Relaxed crystal structures

CoNiPt (Ama2), relaxed in r2SCAN:
{"group": "Ama2", "cell": {"a": 4.212, "b": 4.495, "c": 7.84}, "sites": [["Pt", "4b", 0.25, 0.1825, 0], ["Co", "4b", 0.25, 0.1656, 0.3262], ["Ni", "4b", 0.25, 0.1659, 0.6723]]}

CoNiPt (P3112), relaxed in r2SCAN:
{"group": "P3_112", "cell": {"a": 4.493, "c": 6.375}, "sites": [["Co", "3a", 0.1091, 0.8909, "1/3"], ["Ni", "3a", 0.7826, 0.2174, "1/3"], ["Pt", "3a", 0.4538, 0.5462, "1/3"]]}

FeNiPt (P3112), relaxed in r2SCAN:
{"group": "P3_112", "cell": {"a": 4.532, "c": 6.486}, "sites": [["Fe", "3a", 0.1201, 0.8799, "1/3"], ["Ni", "3a", 0.7882, 0.2118, "1/3"], ["Pt", "3a", 0.4574, 0.5426, "1/3"]]}

Fe2CoNi3Pt3 (C2), relaxed in r2SCAN:
{"group": "C2", "cell": {"a": 4.482, "b": 7.915, "c": 6.437, "beta": 91.62}, "sites": [["Co", "2a", 0, 0.8836, 0], ["Fe", "4c", 0.1743, 0.0513, 0.3295], ["Ni", "2a", 0, 0.2167, 0], ["Ni", "4c", 0.1776, 0.3908, 0.3369], ["Pt", "2a", 0, 0.5425, 0], ["Pt", "4c", 0.6837, 0.2231, 0.3335]]}

FeNiPt2 (P4/mmm), relaxed in r2SCAN:
{"group": "P4/mmm", "cell": {"a": 2.713, "c": 7.343}, "sites": [["Fe", "1a", 0, 0, 0], ["Ni", "1b", 0, 0, 0.5], ["Pt", "2h", 0.5, 0.5, 0.2532]]}

Fe2Ni3Pt3 (Im-3m), relaxed in r2SCAN:
{"group": "Im-3m", "cell": {"a": 7.452}, "sites": [["Fe", "8c", 0.25, 0.25, 0.25], ["Ni", "12d", 0.25, 0, 0.5], ["Pt", "12e", 0.2631, 0, 0]]}

Co3Ni2Pt3Cu (C2), relaxed in r2SCAN:
{"group": "C2", "cell": {"a": 4.502, "b": 7.841, "c": 6.399, "beta": 89.78}, "sites": [["Co", "2a", 0, 0.8909, 0], ["Co", "4c", 0.1638, 0.0508, 0.3372], ["Cu", "2a", 0, 0.2178, 0], ["Ni", "4c", 0.1723, 0.3903, 0.3351], ["Pt", "2a", 0, 0.5446, 0], ["Pt", "4c", 0.6786, 0.2244, 0.334]]}

FeCo2Ni3Pt3 (C2), relaxed in r2SCAN:
{"group": "C2", "cell": {"a": 4.521, "b": 7.798, "c": 6.398, "beta": 89.72}, "sites": [["Fe", "2a", 0, 0.8872, 0], ["Co", "4c", 0.1657, 0.0541, 0.333], ["Ni", "2a", 0, 0.2156, 0], ["Ni", "4c", 0.1723, 0.3894, 0.3333], ["Pt", "2a", 0, 0.545, 0], ["Pt", "4c", 0.6812, 0.2252, 0.3335]]}

FeCo2Ni3Pt3 (Pmmm), relaxed in r2SCAN:
{"group": "Pmmm", "cell": {"a": 3.629, "b": 3.759, "c": 33.168}, "sites": [["Pt", "1b", 0.5, 0, 0], ["Ni", "1e", 0, 0.5, 0], ["Fe", "2q", 0, 0, 0.0593], ["Pt", "2t", 0.5, 0.5, 0.059], ["Pt", "2s", 0.5, 0, 0.1181], ["Ni", "2r", 0, 0.5, 0.1179], ["Fe", "2q", 0, 0, 0.178], ["Pt", "2t", 0.5, 0.5, 0.1769], ["Ni", "2s", 0.5, 0, 0.2313], ["Ni", "2r", 0, 0.5, 0.2314], ["Co", "2q", 0, 0, 0.2875], ["Pt", "2t", 0.5, 0.5, 0.2854], ["Co", "2s", 0.5, 0, 0.3393], ["Ni", "2r", 0, 0.5, 0.3395], ["Co", "2q", 0, 0, 0.3934], ["Pt", "2t", 0.5, 0.5, 0.3931], ["Co", "2s", 0.5, 0, 0.4461], ["Ni", "2r", 0, 0.5, 0.4465], ["Ni", "1c", 0, 0, 0.5], ["Pt", "1h", 0.5, 0.5, 0.5]]}

FeCo2Ni3Pt3 (Imm2), relaxed in r2SCAN:
{"group": "Imm2", "cell": {"a": 7.923, "b": 3.626, "c": 7.86}, "sites": [["Pt", "2a", 0, 0, 0], ["Pt", "4c", 0.3326, 0, 0.0014], ["Fe", "2a", 0, 0, 0.3297], ["Co", "4c", 0.3351, 0, 0.3287], ["Ni", "2a", 0, 0, 0.6724], ["Ni", "4c", 0.3327, 0, 0.6726]]}
